Relaxed structures from a DFT study of the Σ3 (110)/(114)[1-10] asymmetric tilt grain boundary in bcc Fe

They can include metastable forms and reference structures, such as a clean host or a free molecule. Learned potentials proposed many of the starting structures, and made any amorphous part.

One form of the boundary (Fe40, net moment 107 μB), relaxed in r2SCAN:
40
Lattice="4.0538 0 0 2.0269 4.2997 0.0012 0 -1.9673 27.4944" pbc="T T T"
Fe 1.013 0.719 0.001
Fe 3.04 2.15 0
Fe 5.067 3.589 -0.001
Fe 3.04 0.719 2.02
Fe 5.067 2.148 2.03
Fe 3.04 3.584 2.029
Fe 5.067 3.604 4.037
Fe 1.013 0.696 4.055
Fe 3.04 2.144 4.059
Fe 5.067 2.192 5.967
Fe 3.04 3.499 6.149
Fe 3.04 0.701 6.162
Fe 1.013 0.911 7.846
Fe 5.067 3.518 8.22
Fe 3.04 1.723 8.893
Fe 1.013 -0.297 9.796
Fe 5.067 2.134 10.329
Fe 3.04 0.23 11.041
Fe 3.04 2.589 11.734
Fe 1.013 0.694 12.399
Fe 5.067 3.085 13.07
Fe 3.04 1.17 13.747
Fe 1.013 -0.745 14.425
Fe 5.067 1.646 15.096
Fe 3.04 -0.249 15.761
Fe 3.04 2.11 16.454
Fe 1.013 0.206 17.166
Fe 5.067 2.637 17.699
Fe 3.04 0.617 18.602
Fe 1.013 -1.178 19.275
Fe 5.067 1.429 19.649
Fe 3.04 -1.159 21.346
Fe 3.04 1.639 21.333
Fe 1.013 0.148 21.528
Fe 3.04 0.196 23.436
Fe 5.067 1.644 23.44
Fe 1.013 -1.264 23.458
Fe 3.04 -1.244 25.466
Fe 1.013 0.192 25.465
Fe 3.04 1.621 25.475

One form of the boundary (Fe96, net moment 256.6 μB), relaxed in r2SCAN:
96
Lattice="4.0538 0 0 0 8.5995 0.0026 2.0269 1.561 32.8784" pbc="T T T"
Fe 2.027 0.718 1.02
Fe 4.054 2.152 1.002
Fe 2.027 3.583 1.016
Fe 4.054 5.018 1.02
Fe 2.027 6.452 1.003
Fe 4.054 7.883 1.016
Fe 4.054 0.735 3.022
Fe 2.027 2.144 3.041
Fe 4.054 3.581 3.039
Fe 2.027 5.035 3.022
Fe 4.054 6.444 3.041
Fe 2.027 7.88 3.038
Fe 2.027 3.633 4.987
Fe 4.054 7.933 4.986
Fe 2.027 0.658 5.09
Fe 4.054 2.144 5.122
Fe 4.054 4.958 5.09
Fe 2.027 6.445 5.123
Fe 2.027 2.305 6.845
Fe 4.054 6.606 6.845
Fe 4.054 0.711 7.205
Fe 2.027 5.011 7.205
Fe 4.054 3.31 7.718
Fe 2.027 7.605 7.725
Fe 2.027 1.204 8.815
Fe 4.054 5.505 8.816
Fe 2.027 3.661 9.293
Fe 4.054 7.961 9.294
Fe 4.054 1.769 10.004
Fe 2.027 6.069 10.005
Fe 4.054 4.11 10.724
Fe 2.027 8.41 10.724
Fe 2.027 2.22 11.367
Fe 4.054 6.519 11.368
Fe 2.027 4.616 12.045
Fe 4.054 8.916 12.045
Fe 4.054 2.696 12.732
Fe 2.027 6.995 12.732
Fe 2.027 0.789 13.403
Fe 4.054 5.089 13.403
Fe 2.027 3.178 14.069
Fe 4.054 7.477 14.069
Fe 4.054 1.262 14.755
Fe 2.027 5.562 14.755
Fe 4.054 3.652 15.425
Fe 2.027 7.952 15.424
Fe 2.027 1.742 16.099
Fe 4.054 6.042 16.099
Fe 2.027 4.128 16.778
Fe 4.054 8.428 16.778
Fe 4.054 2.219 17.453
Fe 2.027 6.519 17.453
Fe 4.054 4.608 18.123
Fe 2.027 8.908 18.123
Fe 2.027 2.693 18.809
Fe 4.054 6.993 18.809
Fe 2.027 5.081 19.475
Fe 4.054 9.381 19.475
Fe 4.054 3.175 20.146
Fe 2.027 7.475 20.146
Fe 2.027 1.255 20.833
Fe 4.054 5.555 20.833
Fe 2.027 3.651 21.51
Fe 4.054 7.951 21.511
Fe 4.054 1.761 22.154
Fe 2.027 6.061 22.154
Fe 4.054 4.102 22.872
Fe 2.027 8.401 22.873
Fe 2.027 2.21 23.584
Fe 4.054 6.51 23.584
Fe 2.027 4.666 24.062
Fe 4.054 8.966 24.063
Fe 4.054 2.565 25.153
Fe 2.027 6.861 25.16
Fe 4.054 5.159 25.673
Fe 2.027 9.46 25.673
Fe 2.027 3.564 26.033
Fe 4.054 7.865 26.033
Fe 4.054 3.726 27.755
Fe 2.027 5.212 27.788
Fe 2.027 8.026 27.756
Fe 4.054 9.512 27.788
Fe 2.027 2.237 27.892
Fe 4.054 6.537 27.891
Fe 4.054 2.29 29.839
Fe 2.027 3.727 29.837
Fe 2.027 6.59 29.839
Fe 4.054 8.026 29.836
Fe 4.054 5.136 29.856
Fe 2.027 9.435 29.856
Fe 2.027 2.288 31.862
Fe 4.054 3.719 31.875
Fe 2.027 5.152 31.858
Fe 4.054 6.587 31.862
Fe 2.027 8.018 31.875
Fe 4.054 9.452 31.858

One form of the boundary (Fe41, net moment 109.8 μB), relaxed in r2SCAN:
41
Lattice="4.0538 0 0 2.0269 4.2997 0.0003 2.0269 -0.8442 28.145" pbc="T T T"
Fe 0 0 0
Fe 4.054 2.864 0.011
Fe 2.027 0.015 2.011
Fe 4.054 1.422 2.032
Fe 2.027 2.86 2.021
Fe 4.054 2.909 3.977
Fe 4.054 -0.065 4.077
Fe 2.027 1.422 4.106
Fe 4.054 1.576 5.833
Fe 2.027 -0.012 6.19
Fe 2.027 2.587 6.7
Fe 4.054 0.478 7.804
Fe 4.054 2.935 8.278
Fe 2.027 1.043 8.991
Fe 6.081 3.383 9.71
Fe 4.054 1.493 10.353
Fe 4.054 3.889 11.032
Fe 2.027 1.968 11.718
Fe 4.054 0.062 12.387
Fe 4.054 2.448 13.054
Fe 2.027 0.533 13.741
Fe 6.081 2.924 14.404
Fe 4.054 1.009 15.091
Fe 4.054 3.396 15.758
Fe 6.081 1.489 16.428
Fe 4.054 -0.432 17.114
Fe 4.054 1.964 17.792
Fe 2.027 0.074 18.435
Fe 6.081 2.414 19.154
Fe 4.054 0.522 19.867
Fe 4.054 2.98 20.342
Fe 6.081 0.871 21.446
Fe 6.081 3.469 21.955
Fe 4.054 1.881 22.312
Fe 6.081 2.035 24.039
Fe 4.054 3.523 24.068
Fe 4.054 0.549 24.168
Fe 6.081 0.597 26.124
Fe 4.054 2.035 26.113
Fe 6.081 3.443 26.135
Fe 4.054 0.593 28.134

One form of the boundary (Fe118, net moment 317.1 μB), relaxed in r2SCAN:
118
Lattice="6.0808 4.2997 -0.0015 -6.0808 4.2997 -0.0006 -2.031 -0.5315 27.0337" pbc="T T T"
Fe 0.004 0.713 1.009
Fe 2.028 2.14 1.036
Fe -2.025 2.159 0.992
Fe -4.055 3.576 1.039
Fe 0.005 3.58 1.004
Fe 4.047 3.58 0.994
Fe -2.035 5.015 0.995
Fe 2.027 5.025 1.024
Fe -0.007 6.458 1
Fe 0.016 2.122 3.042
Fe -2.04 3.586 3.034
Fe -0.039 5.039 2.972
Fe 4.085 5.037 2.968
Fe -2.05 6.425 3.037
Fe 0.007 7.887 3.037
Fe 2.023 3.619 3.087
Fe -4.056 5.003 3.075
Fe 2.023 6.393 3.113
Fe 0.113 3.692 4.907
Fe 3.932 3.692 4.906
Fe -1.966 2.132 5
Fe -0.07 6.431 5.001
Fe 2.023 2.149 5.109
Fe -4.059 3.522 5.088
Fe 0.01 0.593 5.235
Fe -2.047 4.893 5.231
Fe 2.023 5.296 5.728
Fe -0.234 2.472 6.855
Fe -1.803 6.771 6.854
Fe -0.053 4.94 7.093
Fe 4.098 4.94 7.092
Fe -4.058 5.075 7.068
Fe -2.681 3.005 7.218
Fe 0.645 7.305 7.219
Fe 2.022 3.205 7.574
Fe 2.023 5.473 8.402
Fe 0.039 0.891 8.531
Fe -2.074 5.19 8.531
Fe -0.05 3.513 9.13
Fe 4.095 3.514 9.13
Fe -4.058 3.556 9.188
Fe -2.022 1.713 9.656
Fe -0.013 6.012 9.657
Fe -4.058 5.972 9.785
Fe 2.023 4.037 10.435
Fe -6.072 4.012 10.569
Fe -2.043 4.012 10.569
Fe -4.057 2.096 11.15
Fe -0.012 2.11 11.152
Fe -2.022 6.41 11.152
Fe 0.013 4.521 11.79
Fe 4.034 4.521 11.79
Fe -4.057 4.513 11.858
Fe -2.034 2.587 12.516
Fe 2.024 2.606 12.489
Fe 0 6.887 12.516
Fe -0.012 0.682 13.194
Fe -2.021 4.982 13.194
Fe 2.024 4.984 13.168
Fe -0.012 3.08 13.84
Fe -2.021 7.379 13.839
Fe -4.057 3.077 13.866
Fe -2.033 1.174 14.517
Fe -4.057 5.455 14.544
Fe 0.001 5.474 14.517
Fe -6.067 3.54 15.243
Fe -2.046 3.54 15.243
Fe 2.024 3.548 15.175
Fe -0.011 1.651 15.881
Fe -2.021 5.951 15.881
Fe 2.024 5.966 15.883
Fe 0.01 4.049 16.464
Fe 4.039 4.05 16.465
Fe -4.056 4.024 16.599
Fe 2.025 2.089 17.249
Fe -2.02 2.049 17.377
Fe -0.011 6.348 17.377
Fe 2.025 4.505 17.845
Fe -6.128 4.547 17.904
Fe -1.983 4.548 17.903
Fe 0.041 2.871 18.503
Fe -2.072 7.17 18.503
Fe -4.056 2.588 18.632
Fe -4.055 4.857 19.459
Fe -2.678 0.756 19.815
Fe 0.648 5.056 19.816
Fe -6.131 3.121 19.941
Fe -1.98 3.121 19.941
Fe 2.025 2.986 19.966
Fe -0.23 1.29 20.179
Fe -1.799 5.59 20.179
Fe -4.056 2.765 21.306
Fe 0.014 3.168 21.802
Fe -2.043 7.468 21.799
Fe 2.026 4.539 21.946
Fe -4.056 5.912 21.924
Fe -1.963 1.631 22.033
Fe -0.067 5.929 22.034
Fe -5.965 4.369 22.128
Fe -2.146 4.369 22.127
Fe -4.056 1.668 23.92
Fe -4.056 4.442 23.947
Fe -2.04 0.174 23.996
Fe 0.017 1.636 23.996
Fe 2.023 3.058 23.958
Fe 0.007 4.475 24
Fe -2.049 5.939 23.991
Fe -6.118 3.024 24.065
Fe -1.994 3.022 24.061
Fe -2.026 1.603 26.034
Fe -4.06 3.036 26.009
Fe 0.002 3.046 26.038
Fe -6.08 4.481 26.039
Fe -2.038 4.481 26.029
Fe 2.022 4.485 25.995
Fe -4.061 5.922 25.998
Fe -0.008 5.902 26.041
Fe -2.037 7.348 26.024

One form of the boundary (Fe124, net moment 332.6 μB), relaxed in r2SCAN:
124
Lattice="6.0808 4.2997 0.0018 -6.0808 4.2997 -0.0011 2.017 1.5142 28.3092" pbc="T T T"
Fe -0.001 0.715 1.013
Fe -2.026 2.15 1.024
Fe 2.026 2.148 1.018
Fe -4.049 3.578 0.998
Fe -0.002 3.582 1.003
Fe 4.052 3.586 1.008
Fe -2.026 5.016 1.008
Fe 2.027 5.02 1.013
Fe 0 6.452 1.014
Fe -2.026 3.572 3.027
Fe 2.021 3.591 3.02
Fe -4.046 4.988 3.037
Fe -0.006 4.988 3.037
Fe -2.026 6.485 3.027
Fe 0.007 7.891 3.021
Fe -0.002 2.175 3.052
Fe 4.054 4.979 3.09
Fe 2.03 6.474 3.053
Fe -0.053 0.712 5.019
Fe -2.026 2.169 5.049
Fe 1.923 2.167 4.96
Fe -2.027 5.027 4.965
Fe 2.082 5.013 5.019
Fe 0.105 6.466 4.961
Fe -4.044 3.654 5.304
Fe -0.008 3.655 5.305
Fe 4.054 3.33 5.395
Fe 1.98 3.64 7.033
Fe -3.27 5.616 6.998
Fe -0.788 5.617 7
Fe 0.046 7.941 7.034
Fe -2.027 3.475 7.082
Fe 4.053 5.13 7.057
Fe 0.195 1.827 7.318
Fe 1.829 6.126 7.318
Fe 4.052 3.09 8.25
Fe -4.143 3.986 8.484
Fe 0.087 3.987 8.483
Fe 4.052 6.449 9.102
Fe 1.965 2.146 9.152
Fe 0.06 6.447 9.152
Fe -2.028 4.79 9.451
Fe 2.216 4.6 9.579
Fe 5.89 4.6 9.579
Fe -0.014 2.642 10.455
Fe 2.038 6.942 10.455
Fe -2.028 6.972 10.585
Fe -4.068 5.028 11.11
Fe 0.011 5.028 11.11
Fe 4.053 5.058 11.153
Fe -2.028 3.186 11.726
Fe 1.995 3.158 11.778
Fe 0.029 7.458 11.778
Fe -2.028 5.524 12.496
Fe 2.033 5.535 12.468
Fe 6.072 5.535 12.468
Fe -0.015 3.619 13.137
Fe 2.039 7.918 13.137
Fe 4.052 3.618 13.15
Fe 2.015 1.713 13.814
Fe 0.009 6.013 13.814
Fe 4.052 6.02 13.812
Fe -2.029 4.096 14.496
Fe 2.015 4.104 14.495
Fe 0.009 8.403 14.495
Fe -0.015 2.198 15.172
Fe -2.029 6.498 15.158
Fe 2.039 6.497 15.172
Fe -4.048 4.581 15.841
Fe -0.009 4.581 15.841
Fe 4.052 4.592 15.812
Fe 1.994 2.658 16.531
Fe 0.029 6.958 16.531
Fe 4.052 6.93 16.582
Fe -2.029 5.058 17.156
Fe 2.013 5.088 17.198
Fe 6.091 5.088 17.198
Fe 4.052 3.145 17.723
Fe -0.015 3.174 17.854
Fe 2.038 7.474 17.854
Fe -3.866 5.516 18.73
Fe -0.192 5.516 18.73
Fe 4.052 5.326 18.857
Fe -2.029 3.667 19.207
Fe 1.964 3.669 19.156
Fe 0.059 7.97 19.157
Fe 1.936 6.129 19.826
Fe 6.166 6.13 19.825
Fe -2.029 7.026 20.058
Fe 0.195 3.99 20.991
Fe 1.829 8.289 20.99
Fe 4.051 6.641 21.227
Fe 1.978 2.175 21.275
Fe 2.812 4.499 21.309
Fe 5.294 4.5 21.31
Fe -2.029 4.986 21.252
Fe 0.043 6.476 21.276
Fe -2.03 6.786 22.914
Fe 2.032 6.461 23.004
Fe 6.068 6.462 23.005
Fe 1.918 3.65 23.347
Fe -0.058 5.103 23.289
Fe 4.05 5.089 23.343
Fe 0.101 7.949 23.348
Fe 4.049 7.948 23.26
Fe 2.077 9.404 23.289
Fe -2.031 5.137 25.219
Fe 2.017 2.225 25.288
Fe -0.006 3.642 25.255
Fe 4.049 3.631 25.282
Fe 2.03 5.128 25.271
Fe 6.07 5.128 25.272
Fe 0.002 6.525 25.289
Fe 4.05 6.544 25.282
Fe 2.025 7.941 25.257
Fe 2.023 3.664 27.294
Fe -0.003 5.096 27.295
Fe 4.05 5.1 27.301
Fe -2.028 6.53 27.301
Fe 2.025 6.534 27.305
Fe 6.073 6.538 27.31
Fe -0.002 7.969 27.291
Fe 4.049 7.966 27.285
Fe 2.024 9.401 27.295
